Relaxed surfaces of Y3GaN2 (P63/mmc)

Miller indices refer to the conventional cell with roughly a = 3.5 Å, c = 20.6 Å. A slab's termination, or an adsorbate's site, needn't be the most stable one. Unless it was free, the lattice is the bulk crystal's, which may come from another functional.

A (10-10) slab (8 Ga, 16 N and 24 Y atoms), relaxed in r2SCAN with the first 24 atoms held:
48
Lattice="3.4914 0 0 0 20.5042 0 0 0 30.4181" pbc="T T F"
N 1.746 1.446 12.689
N 1.746 8.806 12.689
Y 1.746 12.998 12.689
Y 1.746 17.758 12.689
Y 0 0 13.697
Ga 0 5.126 13.697
Y 0 10.252 13.697
Ga 0 15.378 13.697
Y 1.746 2.746 14.705
Y 1.746 7.506 14.705
N 1.746 11.698 14.705
N 1.746 19.058 14.705
N 0 1.446 15.713
N 0 8.806 15.713
Y 0 12.998 15.713
Y 0 17.758 15.713
Y 1.746 0 16.721
Ga 1.746 5.126 16.721
Y 1.746 10.252 16.721
Ga 1.746 15.378 16.721
Y 0 2.746 17.729
Y 0 7.506 17.729
N 0 11.698 17.729
N 0 19.058 17.729
Ga 0 5.126 8.517
Y 1.746 2.638 8.709
Y 1.746 7.614 8.709
N 0 1.461 9.753
N 0 8.791 9.753
Ga 1.746 5.126 10.536
Y 1.746 0.044 10.811
Y 1.746 10.208 10.811
Y 0 2.843 11.657
Y 0 7.409 11.657
N 0 11.626 11.807
N 0 19.13 11.807
N 1.746 1.374 18.611
N 1.746 8.878 18.611
Y 1.746 13.095 18.761
Y 1.746 17.661 18.761
Y 0 10.296 19.607
Y 0 20.46 19.607
Ga 0 15.378 19.882
N 1.746 11.713 20.665
N 1.746 19.043 20.665
Y 0 12.89 21.709
Y 0 17.866 21.709
Ga 1.746 15.378 21.901

A (20-21) slab (14 Ga, 28 N and 42 Y atoms), relaxed in r2SCAN with the first 48 atoms held:
84
Lattice="3.4914 0 0 1.7457 41.1196 0 0 0 29.9509" pbc="T T F"
Y 3.491 38.01 12.097
N 3.491 11.37 12.154
Ga 1.746 25.338 12.173
N 1.746 1.072 12.405
Y 1.746 30.451 12.55
N 3.491 18.71 12.695
N 1.746 8.412 12.946
Ga 1.746 35.563 12.927
Y 3.491 22.891 13.003
Y 1.746 12.593 13.255
Y 1.746 40.675 13.304
Y 3.491 27.638 13.353
Y 1.746 17.339 13.605
Ga 3.491 4.667 13.681
N 3.491 31.819 13.662
N 1.746 21.52 13.913
Y 3.491 9.78 14.058
N 3.491 39.159 14.203
Ga 3.491 14.892 14.435
Y 1.746 2.22 14.511
N 1.746 28.86 14.454
Y 3.491 20.004 14.812
Y 1.746 33.041 14.762
Y 1.746 6.967 14.861
Y 1.746 37.788 15.112
N 1.746 11.148 15.169
Ga 3.491 25.116 15.189
N 3.491 0.849 15.421
Y 3.491 30.228 15.565
N 1.746 18.488 15.71
Ga 3.491 35.34 15.942
N 3.491 8.189 15.962
Y 1.746 22.669 16.019
Y 3.491 12.37 16.27
Y 3.491 40.453 16.319
Y 1.746 27.415 16.369
Y 3.491 17.117 16.62
Ga 1.746 4.445 16.696
N 1.746 31.596 16.677
N 3.491 21.298 16.928
Y 1.746 9.557 17.073
N 1.746 38.936 17.218
Y 3.491 1.998 17.526
Ga 1.746 14.669 17.45
N 3.491 28.638 17.469
Y 1.746 19.782 17.827
Y 3.491 32.819 17.778
Y 3.491 6.744 17.876
Y 1.746 2.558 8.525
Ga 3.491 5.05 8.522
Y 1.746 7.52 8.887
N 3.491 1.311 9.479
N 3.491 8.616 10.001
Y 1.746 22.989 10.067
Ga 3.491 25.457 10.131
Y 1.746 27.9 10.411
Y 3.491 40.93 10.428
Ga 1.746 4.909 10.536
N 3.491 21.712 10.983
Y 1.746 9.989 11.15
N 1.746 39.458 11.311
Y 3.491 2.542 11.477
N 3.491 29.066 11.499
Y 3.491 7.118 11.814
Y 1.746 20.195 11.887
Y 3.491 37.457 18.14
N 3.491 10.902 18.21
N 1.746 0.564 18.31
Y 1.746 29.99 18.492
N 3.491 18.226 18.68
N 1.746 8.059 18.903
Ga 1.746 35.069 19.079
Y 1.746 12.21 19.241
Y 1.746 40.19 19.194
Y 1.746 16.895 19.606
N 3.491 31.36 19.615
Y 3.491 9.347 19.943
N 3.491 38.693 20.133
Ga 3.491 14.489 20.409
Y 1.746 32.481 20.724
Ga 3.491 34.947 21.105
Y 1.746 37.431 21.091
N 1.746 10.795 21.171
Y 3.491 11.836 22.128

A (10-11) slab (8 Ga, 16 N and 24 Y atoms), relaxed in r2SCAN with the first 27 atoms held:
48
Lattice="3.4914 0 0 1.7457 20.7259 0 0 0 30.4077" pbc="T T F"
Y 3.491 6.837 11.986
N 1.746 0.695 12.099
Ga 1.746 14.772 12.137
N 3.491 10.985 12.597
Y 1.746 19.844 12.885
N 1.746 7.977 13.172
Ga 3.491 4.189 13.633
N 3.491 18.266 13.671
Y 1.746 12.124 13.784
Y 1.746 1.688 14.282
Y 3.491 9.26 14.38
Y 1.746 16.833 14.478
Y 1.746 6.396 14.977
N 3.491 0.254 15.09
Ga 3.491 14.331 15.128
N 1.746 10.544 15.588
Y 3.491 19.403 15.876
N 3.491 7.536 16.164
Ga 1.746 3.748 16.624
N 1.746 17.825 16.662
Y 3.491 11.683 16.775
Y 3.491 1.247 17.274
Y 1.746 8.819 17.372
Y 3.491 16.392 17.47
Y 3.491 5.955 17.968
Ga 1.746 13.89 18.119
N 3.491 20.539 18.081
Y 1.746 2.519 8.344
Ga 3.491 4.982 8.545
Y 1.746 7.413 9.081
N 3.491 1.19 9.198
Y 3.491 20.37 10.021
N 3.491 8.424 10.255
Ga 1.746 4.698 10.548
N 1.746 18.811 10.774
Y 3.491 2.25 11.291
Y 3.491 17.361 11.418
Y 1.746 9.757 11.485
N 3.491 10.065 18.605
Y 1.746 18.992 18.78
N 1.746 7.192 19.095
N 3.491 17.354 19.585
Y 1.746 11.287 19.703
Y 3.491 8.393 20.223
Y 1.746 16.022 20.425
Ga 3.491 13.531 20.91
N 1.746 9.779 21.551
Y 3.491 10.757 22.564

A (0001) slab (2 Ga, 4 N and 6 Y atoms), relaxed in r2SCAN with the first 5 atoms held:
12
Lattice="3.4914 0 0 -1.7457 3.0236 0 0 0 33.4245" pbc="T T F"
Y 0 2.016 13.143
Ga 0 0 15.522
Y 0 2.016 17.902
N 1.746 1.008 19.202
Y 0 0 20.648
Y 1.746 1.008 7.66
N 0 2.016 8.968
Y 0 0 10.402
N 1.746 1.008 11.865
N 0 2.016 22.071
Y 1.746 1.008 23.389
Ga 0 0 25.687

A (0001) slab (6 Ga, 12 N and 18 Y atoms), relaxed in r2SCAN with the first 15 atoms held:
36
Lattice="3.4914 0 0 1.7457 9.0708 0 0 0 33.4245" pbc="T T F"
Y 3.491 2.016 13.143
Y 1.746 5.039 13.143
Y 3.491 8.063 13.143
Ga 0 0 15.522
Ga 1.746 3.024 15.522
Ga 3.491 6.047 15.522
Y 3.491 2.016 17.902
Y 1.746 5.039 17.902
Y 3.491 8.063 17.902
N 1.746 1.008 19.202
N 3.491 4.031 19.202
N 1.746 7.055 19.202
Y 0 0 20.648
Y 1.746 3.024 20.648
Y 3.491 6.047 20.648
Y 1.747 1.008 7.663
Y 3.492 4.032 7.663
Y 1.747 7.055 7.663
N 3.491 2.017 8.971
N 1.745 5.04 8.971
N 3.491 8.064 8.971
Y 0 0.001 10.403
Y 1.746 3.024 10.403
Y 3.491 6.048 10.403
N 1.745 1.008 11.867
N 3.491 4.032 11.867
N 1.745 7.056 11.867
N 3.491 8.059 22.045
N 3.492 2.039 22.058
N 1.745 5.042 22.202
Y 1.746 0.978 23.287
Y 1.746 7.087 23.403
Y 3.492 3.96 23.472
Ga 3.492 0.641 25.754
Ga 1.746 2.692 25.792
Ga 3.492 7.804 25.782
